Relaxed structures from a DFT study of these cases:
- an O vacancy with added S near the interface of amorphous Al2O3 on amorphous InGaZnO4
- an O vacancy near the interface of amorphous Al2O3 on amorphous InGaZnO4

They can include metastable forms and reference structures, such as a clean host or a free molecule. Learned potentials proposed many of the starting structures, and made any amorphous part.

A periodic cell (Al52Ga20In20O157SZn20, charge +2), relaxed in r2SCAN:
270
Lattice="11 0 0 0 11 0 0 0 25.6374" pbc="T T T"
O 7.54 9.456 0.221
Ga 8.308 3.694 0.264
O 0.295 9.895 0.255
In 2.535 3.88 0.45
Zn 6.919 0.231 0.656
Zn 3.55 0.477 0.666
O 5.692 7.149 0.673
Ga 5.767 5.266 1.004
O 8.963 5.3 1.013
In 9.398 9.086 0.994
O 5.861 3.195 1.149
In 10.94 6.117 1.129
In 3.571 7.467 1.086
O 1.393 7.675 1.145
O 3.887 5.25 1.427
O 3.075 2.162 1.617
O 9.041 2.633 1.616
Zn 10.934 2.888 1.602
O 3.341 9.751 1.61
O 0.407 0.97 1.742
Zn 1.452 9.583 1.86
O 0.946 4.433 2.136
O 5.811 0.275 2.362
O 8.788 10.583 2.44
O 9.581 7.554 2.481
Ga 5.807 2.115 2.564
Zn 8.42 5.815 2.833
O 6.36 5.451 2.866
Ga 10.352 0.292 3.064
O 4.216 7.531 3.119
Zn 4.394 4.758 3.318
Ga 2.778 1.988 3.395
Zn 8.812 2.853 3.521
O 0.371 9.714 3.519
In 4.276 9.78 3.486
O 0.889 6.691 3.714
O 4.535 2.756 3.827
O 7.13 2.051 3.864
O 9.654 4.551 3.932
Ga 0.987 4.83 3.979
Ga 10.607 7.998 3.964
O 2.937 0.344 4.142
In 7.347 10.814 4.06
Zn 2.697 7.12 4.253
In 6.045 7.12 4.272
O 6.067 9.195 4.319
O 1.592 2.992 4.38
O 10.075 1.414 4.505
O 2.972 5.195 4.57
O 8.046 6.826 4.94
Zn 1.599 10.215 5.021
O 2.925 8.829 5.098
Ga 5.557 2.201 5.392
O 8.724 10.005 5.462
O 6.14 3.958 5.634
Zn 0.207 2.678 5.704
O 6.389 0.659 5.834
In 9.205 5.194 5.831
O 10.569 8.047 5.785
O 0.494 4.914 5.944
O 4.998 6.84 6.104
In 2.804 4.001 6.283
In 9.739 0.436 6.504
O 4.082 2.263 6.559
In 8.585 8.209 6.587
O 0.84 10.749 6.742
S 7.14 4.308 6.857
Zn 0.42 6.65 6.867
In 3.873 8.362 6.899
O 9.79 2.508 7.077
Zn 2.708 0.921 7.168
O 1.523 2.581 7.214
O 4.096 10.401 7.361
Zn 5.434 5.764 7.6
O 9.435 6.374 7.587
O 1.787 7.763 7.653
In 6.319 10.776 7.68
O 6.989 8.74 7.815
O 3.975 4.512 7.937
Ga 0.851 9.372 8.002
O 8.393 0.334 8.152
In 8.083 2.457 8.48
Ga 4.394 2.741 8.527
O 6.054 1.87 8.615
O 10.167 9.119 8.715
In 0.204 3.094 8.811
O 4.265 8.279 9.017
O 3.335 1.203 9.138
Zn 8.531 5.643 9.212
Ga 3.886 10.194 9.284
O 6.152 6.012 9.396
O 1.997 9.791 9.426
O 10.941 1.149 9.529
O 9.269 3.894 9.49
Zn 2.347 7.571 9.614
In 6.357 8.178 9.761
O 5.71 10.39 9.809
O 1.651 3.937 10.008
In 9.379 10.942 10.047
Zn 1.649 0.578 10.127
Ga 10.077 7.976 10.236
O 8.374 7.197 10.347
O 4.553 3.435 10.354
O 0.559 6.946 10.387
Zn 6.091 1.278 10.545
Ga 4.844 5.259 10.529
O 8.066 1.533 10.551
O 3.348 6.411 10.76
Ga 2.877 3.04 11.164
O 9.832 9.431 11.388
In 1.19 5.337 11.639
O 2.181 1.446 11.705
In 9.128 2.8 11.832
O 3.43 9.365 11.815
Ga 4.276 7.523 12.022
O 5.945 8.501 11.972
O 5.51 5.951 12.146
Zn 7.618 6.344 12.114
O 5.223 1.23 12.223
O 10.895 3.708 12.246
O 8.099 4.546 12.392
O 2.866 4.28 12.494
Zn 5.004 10.344 12.454
O 10.114 1.044 12.763
Ga 0.939 1.271 13.042
Ga 9.841 9.013 13.201
O 8.347 7.81 13.282
Ga 2.305 9.119 13.31
O 0.566 8.287 13.431
Zn 4.325 4.893 13.514
O 3.258 7.359 13.508
Ga 5.931 2.034 13.682
O 7.796 2.186 13.714
O 0.575 5.634 13.656
Ga 6.728 8.474 13.827
O 1.558 10.761 13.878
O 5.871 3.831 14.02
Al 0.042 4.014 14.065
Al 7.731 4.081 14.066
O 6.258 10.224 14.073
O 0.987 2.538 14.316
Al 0.645 7.007 14.679
O 9.524 9.964 14.709
In 9.31 1.078 14.819
O 9.417 3.803 14.838
O 7.47 5.617 15.022
O 3.168 9.268 15.075
O 5.741 7.635 15.229
Al 3.66 7.539 15.335
O 5.308 1.466 15.363
O 4.138 5.725 15.356
Al 1.99 10.465 15.621
O 1.992 6.805 15.749
O 10.227 7.263 15.67
Al 6.174 10.955 15.687
O 3.078 3.434 15.807
Al 5.84 5.727 15.842
Al 1.415 2.541 16.068
O 0.663 4.286 16.067
Al 2.45 5.075 16.088
Al 8.65 6.519 16.055
O 7.809 0.35 16.224
Al 9.864 8.997 16.214
O 2.27 1.025 16.288
Al 4.601 2.79 16.399
O 8.182 8.265 16.36
O 0.55 9.665 16.35
O 10.544 1.889 16.464
Al 9.821 3.59 16.668
O 5.758 4.123 16.761
O 5.542 9.767 16.805
Al 6.523 8.24 16.95
O 8.08 2.823 17.242
O 8.925 5.158 17.187
O 3.963 7.687 17.296
O 6.65 6.411 17.373
Al 7.283 4.334 17.625
O 2.771 10.202 17.701
Al 7.892 1.172 17.784
O 4.309 1.967 17.918
O 2.526 5.226 17.855
Al 4.212 9.326 17.865
O 1.546 2.593 18.047
Al 2.657 1.083 18.129
Al 1.044 9.607 18.055
Al 2.737 6.891 18.335
O 10.158 9.104 18.423
O 10.326 3.524 18.491
Al 10.891 1.797 18.629
Al 1.16 4.315 18.636
O 1.381 7.976 18.574
O 6.483 0.547 18.652
O 9.326 0.819 18.742
O 6.745 8.515 18.727
O 0.871 0.207 18.817
O 0.126 5.762 18.873
Al 9.463 5.063 19.197
Al 7.209 6.799 19.154
Al 10.702 7.449 19.248
O 7.47 4.761 19.33
O 8.951 6.856 19.318
Al 5.121 1.537 19.464
O 4.561 9.36 19.648
Al 9.483 10.292 19.612
Al 6.388 9.986 19.798
O 3.349 0.917 19.88
O 3.465 6.75 19.943
O 1.884 4.244 20.336
O 0.448 1.913 20.435
O 5.99 2.819 20.448
O 5.959 6.405 20.364
O 8.008 10.173 20.501
Al 0.976 0.196 20.699
Al 4.848 7.777 20.745
Al 6.16 4.635 20.776
O 2.088 9.768 20.847
O 5.576 0.37 20.885
O 9.773 4.719 20.924
Al 3.766 10.503 20.935
Al 2.953 5.479 21.05
O 0.109 7.49 20.983
O 10.462 10.326 21.041
Al 1.303 2.995 21.461
O 6.2 8.795 21.481
O 4.383 4.586 21.641
Al 6.596 1.67 21.802
Al 0.055 5.787 21.79
Al 1.676 8.17 21.754
O 3.612 8.212 22.019
O 1.817 6.275 22.145
Al 7.61 9.615 22.129
O 8.27 2.323 22.226
O 7.204 4.841 22.286
Al 8.888 4.166 22.364
O 0.989 0.465 22.521
O 2.69 2.452 22.502
O 0.423 3.959 22.615
Al 10.62 10.217 22.843
O 3.87 10.926 22.753
Al 4.141 3.371 22.906
O 7.011 0.099 23.021
O 9.075 9.062 22.982
O 5.607 2.392 23.122
O 9.799 5.92 23.09
Al 2.464 0.841 23.293
O 0.79 8.852 23.271
Al 4.141 7.881 23.638
Al 6.6 5.745 23.682
O 5.042 6.423 23.659
Al 9.286 7.444 23.748
Al 5.356 10.805 23.724
Al 8.686 1.664 23.837
O 10.001 0.498 24.189
O 9.315 3.503 24.189
O 7.589 7.149 24.198
Al 0.092 3.927 24.304
O 5.34 9.106 24.262
O 4.064 3.482 24.684
O 2.833 7.995 24.787
O 2.15 0.517 24.96
Al 5.707 2.611 24.998
Al 1.053 8.375 25.002
O 6.707 4.583 25.068
O 5.191 0.785 25.223
O 7.5 1.926 25.161
O 1.009 5.136 25.188
O 10.282 7.652 25.213
Al 6.538 8.189 25.19
O 0.591 2.57 25.334
Al 0.445 0.727 25.491

A periodic cell (Al52Ga20In20O157SZn20), relaxed in r2SCAN:
270
Lattice="11 0 0 0 11 0 0 0 25.6374" pbc="T T T"
Ga 8.322 3.72 0.237
O 7.51 9.478 0.191
O 0.283 9.919 0.242
In 2.537 3.886 0.503
O 5.599 7.129 0.612
Zn 3.543 0.465 0.676
Zn 7.033 0.289 0.798
O 9.084 5.314 0.866
In 9.374 9.124 0.961
Ga 5.732 5.241 1.089
In 0.008 6.146 1.138
In 3.545 7.478 1.131
O 5.779 3.196 1.151
O 1.392 7.736 1.15
O 2.967 2.11 1.596
O 9.001 2.668 1.615
Zn 10.905 2.914 1.634
O 3.871 5.221 1.581
O 3.315 9.757 1.647
O 0.325 0.974 1.733
Zn 1.406 9.653 1.895
O 0.944 4.458 2.103
O 8.641 10.672 2.342
O 5.845 0.356 2.427
O 9.448 7.636 2.449
Ga 5.606 2.177 2.612
Zn 8.45 5.859 2.657
O 6.533 5.604 2.76
Ga 10.205 0.349 3.034
O 4.103 7.499 3.18
Ga 2.582 1.931 3.382
Zn 8.722 2.937 3.516
Zn 4.172 4.7 3.526
O 0.214 9.751 3.483
O 0.687 6.708 3.607
In 4.163 9.753 3.578
O 4.283 2.624 3.833
O 9.612 4.647 3.828
O 6.92 2.498 3.882
Ga 0.738 4.813 3.987
Ga 10.446 8.033 3.965
O 2.74 0.271 4.126
In 7.238 10.859 4.095
O 1.231 2.881 4.188
Zn 2.494 7.108 4.221
In 5.991 7.061 4.27
O 5.995 9.19 4.288
O 9.791 1.433 4.452
O 2.565 5.198 4.644
O 7.999 6.905 5.001
Zn 1.435 10.145 5.038
O 2.797 8.782 5.135
O 5.098 4.519 5.274
Ga 5.726 2.648 5.411
O 8.673 10.008 5.407
O 6.431 0.872 5.782
Zn 0.323 2.827 5.842
In 9.055 5.234 5.78
O 10.569 8.13 5.79
O 0.188 4.936 5.945
O 5.112 7.012 6.184
In 3.191 4.144 6.34
In 9.706 0.477 6.406
In 8.55 8.253 6.597
O 4.308 2.336 6.714
S 7.315 3.939 6.85
O 0.798 10.795 6.757
Zn 0.314 6.651 6.881
In 3.823 8.36 6.921
Zn 2.84 1.021 7.118
O 10.015 2.423 7.193
O 1.758 2.77 7.207
Zn 5.684 5.549 7.256
O 4.119 10.421 7.316
O 9.348 6.441 7.58
In 6.335 10.901 7.606
O 1.726 7.751 7.666
O 7.012 8.888 7.816
Ga 0.838 9.396 7.981
O 8.454 0.355 8.124
O 4.167 4.598 8.195
In 8.226 2.443 8.577
Ga 4.506 2.708 8.639
O 6.157 1.843 8.742
In 0.33 3.095 8.838
O 10.179 9.123 8.751
O 4.248 8.303 9.031
O 3.375 1.175 9.144
Zn 8.403 5.586 9.108
O 6.257 6.026 9.189
Ga 3.921 10.216 9.25
O 2.008 9.799 9.399
O 9.381 3.904 9.592
Zn 2.306 7.63 9.63
O 0.003 1.208 9.699
In 6.369 8.175 9.673
O 5.721 10.371 9.829
In 9.459 10.895 9.996
O 1.742 3.941 10.055
Zn 1.723 0.568 10.171
Ga 4.786 5.277 10.162
Ga 10.05 7.929 10.234
O 8.359 7.169 10.327
O 4.605 3.414 10.444
O 0.558 6.948 10.43
Zn 6.198 1.196 10.606
O 8.162 1.465 10.601
O 3.317 6.391 10.695
Ga 2.94 3.055 11.245
O 9.845 9.398 11.395
In 1.234 5.344 11.652
O 2.267 1.439 11.755
In 9.238 2.82 11.769
O 3.435 9.332 11.8
O 5.528 5.912 11.904
Ga 4.303 7.473 11.939
Zn 7.592 6.29 12.016
O 5.957 8.477 11.973
O 5.271 1.192 12.254
O 0 3.671 12.27
O 8.186 4.532 12.405
Zn 5.036 10.301 12.41
O 2.862 4.282 12.586
O 10.162 1.058 12.808
Ga 0.987 1.264 13.054
Ga 9.854 8.962 13.19
O 8.368 7.75 13.277
Ga 2.343 9.086 13.302
Zn 4.442 4.931 13.369
O 3.337 7.324 13.476
O 0.601 8.269 13.455
Ga 5.967 2.034 13.691
O 0.57 5.624 13.672
O 7.823 2.173 13.755
Ga 6.748 8.436 13.79
O 1.599 10.736 13.881
O 5.918 3.846 13.998
Al 0.097 3.987 14.075
Al 7.797 4.053 14.058
O 6.293 10.185 14.073
O 1.03 2.51 14.355
Al 0.674 6.987 14.695
O 9.545 9.929 14.698
In 9.345 1.057 14.813
O 9.473 3.777 14.855
O 7.515 5.574 15.038
O 3.184 9.221 15.077
O 5.775 7.596 15.221
O 4.178 5.684 15.332
Al 3.71 7.496 15.306
O 5.35 1.445 15.372
Al 2.012 10.431 15.616
O 2.039 6.773 15.736
O 10.262 7.24 15.695
Al 6.215 10.924 15.674
O 3.112 3.393 15.842
Al 5.871 5.671 15.821
Al 1.455 2.515 16.095
O 0.707 4.263 16.1
Al 2.509 5.045 16.078
Al 8.683 6.492 16.06
O 7.846 0.318 16.232
Al 9.883 8.976 16.199
O 2.293 0.984 16.306
Al 4.633 2.749 16.414
O 8.209 8.233 16.374
O 0.566 9.646 16.361
O 10.575 1.863 16.497
Al 9.856 3.567 16.675
O 5.786 4.082 16.765
O 5.57 9.742 16.797
Al 6.538 8.201 16.936
O 8.956 5.134 17.201
O 8.108 2.799 17.255
O 4.004 7.659 17.297
O 6.671 6.371 17.37
Al 7.309 4.313 17.628
O 2.796 10.165 17.718
Al 7.916 1.146 17.788
O 4.333 1.925 17.93
O 2.561 5.209 17.854
Al 4.245 9.299 17.864
Al 2.677 1.046 18.145
O 1.579 2.569 18.061
Al 1.065 9.585 18.065
Al 2.769 6.873 18.331
O 10.186 9.086 18.45
O 10.353 3.506 18.501
Al 10.912 1.776 18.621
Al 1.184 4.3 18.622
O 1.403 7.948 18.567
O 6.508 0.52 18.66
O 6.758 8.486 18.719
O 0.896 0.191 18.82
O 9.347 0.796 18.753
O 0.145 5.743 18.876
Al 9.484 5.041 19.203
Al 7.223 6.771 19.151
O 7.486 4.736 19.337
O 8.966 6.833 19.318
Al 10.72 7.429 19.25
Al 5.14 1.505 19.476
Al 9.498 10.272 19.626
O 4.58 9.336 19.652
Al 6.405 9.954 19.803
O 3.364 0.889 19.895
O 3.482 6.736 19.948
O 1.895 4.233 20.332
O 0.462 1.903 20.435
O 5.97 6.381 20.359
O 5.995 2.796 20.458
O 8.022 10.148 20.511
Al 0.992 0.19 20.705
Al 6.163 4.615 20.79
Al 4.864 7.753 20.76
O 2.094 9.755 20.843
O 5.589 0.342 20.889
O 9.78 4.705 20.934
Al 2.961 5.466 21.05
O 0.119 7.479 20.985
Al 3.781 10.472 20.956
O 10.476 10.324 21.051
Al 1.311 2.991 21.465
O 6.221 8.768 21.474
O 4.385 4.561 21.631
Al 6.586 1.65 21.823
Al 0.065 5.779 21.806
Al 1.683 8.167 21.76
O 3.622 8.229 22.018
O 1.834 6.277 22.141
Al 7.61 9.605 22.145
O 8.258 2.308 22.22
O 7.202 4.833 22.303
Al 8.881 4.157 22.369
O 1.002 0.464 22.52
O 2.697 2.448 22.504
O 0.452 3.975 22.618
O 3.884 10.928 22.768
Al 4.138 3.374 22.926
Al 10.626 10.22 22.852
O 7.002 0.089 23.026
O 9.079 9.053 22.988
O 5.598 2.385 23.139
O 9.802 5.925 23.093
Al 2.473 0.841 23.302
O 0.805 8.864 23.267
O 5.039 6.408 23.576
Al 4.136 7.864 23.644
Al 6.594 5.736 23.71
Al 8.682 1.672 23.839
Al 9.279 7.437 23.772
Al 5.36 10.804 23.772
O 9.322 3.5 24.149
O 9.993 0.501 24.172
O 7.577 7.15 24.218
Al 0.103 3.953 24.313
O 5.329 9.094 24.25
O 4.053 3.502 24.695
O 2.829 7.982 24.79
O 2.136 0.518 24.96
Al 5.691 2.602 25.031
Al 1.058 8.405 25.008
O 6.706 4.593 25.103
O 7.499 1.939 25.163
O 1.062 5.152 25.166
O 10.299 7.676 25.204
Al 6.514 8.194 25.208
O 5.189 0.783 25.257
O 0.555 2.582 25.334
Al 0.432 0.753 25.497

A periodic cell (Al52Ga20In20O157SZn20, charge +1, net moment 1 μB), relaxed in r2SCAN:
270
Lattice="11 0 0 0 11 0 0 0 25.6374" pbc="T T T"
Ga 8.34 3.708 0.222
O 7.533 9.492 0.212
O 0.318 9.939 0.259
In 2.555 3.844 0.48
O 5.624 7.155 0.601
Zn 3.575 0.471 0.693
Zn 6.995 0.292 0.752
O 9.203 5.261 0.845
Ga 5.778 5.259 1.04
In 9.402 9.135 0.965
O 5.833 3.201 1.143
In 3.581 7.5 1.096
In 0.083 6.146 1.153
O 1.43 7.744 1.155
O 3.892 5.233 1.487
O 8.992 2.651 1.621
Zn 10.89 2.939 1.611
O 3.091 2.132 1.665
O 3.337 9.772 1.661
O 0.374 1.008 1.752
Zn 1.432 9.64 1.903
O 0.982 4.42 2.159
O 5.851 0.365 2.419
O 8.716 10.673 2.384
O 9.479 7.651 2.456
Ga 5.679 2.202 2.612
O 6.664 5.608 2.639
Zn 8.552 5.845 2.614
Ga 10.284 0.347 3.058
O 4.097 7.468 3.152
Ga 2.723 1.956 3.447
Zn 4.049 4.831 3.392
Zn 8.749 2.901 3.515
O 0.271 9.742 3.515
O 0.671 6.699 3.622
In 4.206 9.715 3.576
O 6.996 2.335 3.936
O 4.429 2.759 3.905
O 9.649 4.594 3.859
Ga 0.75 4.816 4.025
Ga 10.432 8.038 4.003
In 7.274 10.769 4.04
O 2.862 0.298 4.186
In 6.057 6.992 4.222
Zn 2.471 7.157 4.183
O 6.049 9.101 4.206
O 1.493 2.95 4.378
O 9.963 1.454 4.501
O 2.588 5.266 4.678
O 5.268 5.068 4.88
O 8.07 6.889 4.986
Zn 1.496 10.181 5.039
O 2.827 8.787 5.132
Ga 5.734 2.36 5.428
O 8.706 9.972 5.392
O 6.347 0.641 5.767
Zn 0.199 2.699 5.769
In 9.013 5.168 5.791
O 10.576 8.095 5.834
O 0.207 4.868 5.979
O 5.142 6.983 6.227
In 2.887 3.999 6.272
In 9.69 0.419 6.456
O 4.217 2.33 6.573
In 8.552 8.21 6.614
S 7.103 3.899 6.711
O 0.776 10.745 6.755
Zn 0.29 6.591 6.898
In 3.776 8.296 6.936
Zn 2.781 0.935 7.113
O 9.864 2.427 7.162
O 1.61 2.592 7.211
O 4.067 10.368 7.333
Zn 5.566 5.539 7.384
O 9.299 6.345 7.58
O 1.708 7.7 7.673
In 6.285 10.8 7.652
O 6.997 8.802 7.84
O 3.989 4.527 7.985
Ga 0.801 9.339 7.973
O 8.376 0.323 8.124
In 8.104 2.442 8.517
Ga 4.412 2.727 8.552
O 6.054 1.829 8.67
O 10.128 9.086 8.724
In 0.225 3.062 8.815
O 4.227 8.27 9.042
O 3.331 1.178 9.114
Zn 8.386 5.572 9.167
O 6.191 5.947 9.259
Ga 3.867 10.182 9.266
O 1.966 9.769 9.395
O 10.933 1.158 9.632
O 9.28 3.869 9.555
Zn 2.291 7.575 9.633
In 6.332 8.142 9.711
O 5.679 10.361 9.813
O 1.656 3.922 10.016
In 9.375 10.892 10.002
Zn 1.659 0.555 10.124
Ga 10.022 7.925 10.234
O 8.325 7.158 10.339
O 4.544 3.426 10.364
Ga 4.824 5.263 10.382
O 0.523 6.927 10.412
Zn 6.106 1.218 10.564
O 8.076 1.474 10.568
O 3.325 6.386 10.73
Ga 2.878 3.036 11.183
O 9.81 9.397 11.381
In 1.177 5.314 11.637
O 2.202 1.427 11.708
In 9.161 2.787 11.786
O 3.412 9.343 11.804
O 5.516 5.925 12.029
Ga 4.271 7.497 11.98
O 5.932 8.484 11.969
Zn 7.608 6.308 12.083
O 5.22 1.21 12.235
O 10.927 3.665 12.258
O 8.136 4.526 12.399
Zn 5.002 10.318 12.429
O 2.848 4.268 12.521
O 10.124 1.039 12.789
Ga 0.95 1.26 13.039
Ga 9.837 8.986 13.188
O 8.345 7.778 13.28
Ga 2.311 9.099 13.309
O 0.573 8.271 13.436
Zn 4.358 4.901 13.451
O 3.289 7.335 13.494
Ga 5.935 2.028 13.681
O 7.795 2.17 13.725
O 0.552 5.615 13.655
Ga 6.723 8.453 13.803
O 1.57 10.745 13.881
O 5.882 3.833 14.005
Al 0.057 3.984 14.069
Al 7.755 4.053 14.061
O 6.263 10.202 14.069
O 1.007 2.514 14.332
Al 0.652 6.985 14.676
O 9.53 9.944 14.696
In 9.322 1.069 14.815
O 9.435 3.769 14.849
O 7.489 5.587 15.027
O 3.166 9.24 15.076
O 5.755 7.611 15.225
O 4.155 5.7 15.343
Al 3.677 7.513 15.323
O 5.324 1.453 15.367
Al 1.994 10.445 15.622
O 2.007 6.78 15.733
O 10.24 7.245 15.673
Al 6.191 10.937 15.679
O 3.093 3.41 15.824
Al 5.854 5.695 15.832
Al 1.432 2.522 16.08
O 0.68 4.268 16.076
Al 2.471 5.055 16.084
Al 8.663 6.5 16.056
O 7.825 0.332 16.226
Al 9.873 8.98 16.191
O 2.28 1 16.3
Al 4.615 2.766 16.408
O 8.198 8.246 16.369
O 0.551 9.653 16.362
O 10.561 1.872 16.484
Al 9.838 3.573 16.675
O 5.773 4.099 16.765
O 5.555 9.751 16.8
Al 6.533 8.219 16.943
O 8.943 5.142 17.192
O 8.095 2.806 17.251
O 3.981 7.67 17.293
O 6.665 6.388 17.37
Al 7.3 4.319 17.628
O 2.781 10.179 17.711
Al 7.907 1.153 17.788
O 4.321 1.942 17.926
O 2.542 5.216 17.854
Al 4.228 9.309 17.866
Al 2.666 1.06 18.141
O 1.565 2.582 18.056
Al 1.051 9.592 18.068
Al 2.758 6.879 18.339
O 10.341 3.514 18.502
O 10.184 9.093 18.46
Al 10.906 1.787 18.63
Al 1.178 4.305 18.64
O 1.398 7.958 18.576
O 6.498 0.528 18.658
O 6.758 8.497 18.722
O 0.888 0.202 18.824
O 9.341 0.807 18.75
O 0.141 5.749 18.886
Al 9.48 5.049 19.211
Al 7.224 6.784 19.152
O 7.488 4.742 19.336
O 8.965 6.84 19.324
Al 10.717 7.437 19.261
Al 5.132 1.515 19.472
O 4.578 9.345 19.649
Al 9.502 10.287 19.629
Al 6.405 9.965 19.803
O 3.361 0.896 19.892
O 3.488 6.74 19.947
O 1.905 4.24 20.338
O 0.467 1.916 20.442
O 5.976 6.389 20.36
O 5.998 2.803 20.451
O 8.024 10.16 20.507
Al 0.996 0.202 20.709
Al 6.171 4.622 20.785
Al 4.87 7.763 20.753
O 2.093 9.764 20.846
O 5.589 0.35 20.89
O 9.788 4.714 20.944
O 0.12 7.485 20.996
Al 3.779 10.477 20.954
Al 2.973 5.473 21.055
O 10.476 10.344 21.058
Al 1.325 2.997 21.472
O 6.228 8.777 21.473
O 4.399 4.569 21.636
Al 6.6 1.653 21.805
Al 0.079 5.783 21.812
Al 1.689 8.174 21.761
O 3.632 8.241 22.012
O 1.848 6.289 22.144
Al 7.626 9.605 22.139
O 8.273 2.306 22.206
O 7.219 4.837 22.294
Al 8.888 4.138 22.362
O 1.014 0.473 22.53
O 2.714 2.452 22.503
O 0.477 3.987 22.627
O 3.889 10.93 22.77
Al 4.16 3.371 22.918
Al 10.637 10.229 22.854
O 7.028 0.097 23.022
O 9.094 9.06 22.993
O 5.617 2.378 23.131
O 9.843 5.923 23.125
Al 2.487 0.851 23.307
O 0.815 8.875 23.271
O 5.063 6.425 23.581
Al 4.16 7.883 23.633
Al 6.621 5.755 23.693
Al 5.377 10.816 23.75
Al 8.693 1.658 23.824
Al 9.313 7.445 23.779
O 9.337 3.488 24.139
O 10.013 0.506 24.187
O 7.608 7.16 24.222
O 5.359 9.11 24.242
Al 0.105 3.991 24.316
O 4.081 3.485 24.692
O 2.85 8.016 24.78
O 2.167 0.567 24.98
Al 5.715 2.599 25.018
Al 1.078 8.422 25.006
O 6.743 4.604 25.084
O 7.516 1.94 25.15
O 1.107 5.152 25.186
O 10.327 7.692 25.219
Al 6.544 8.212 25.198
O 5.212 0.782 25.251
O 0.574 2.61 25.347
Al 0.454 0.77 25.505
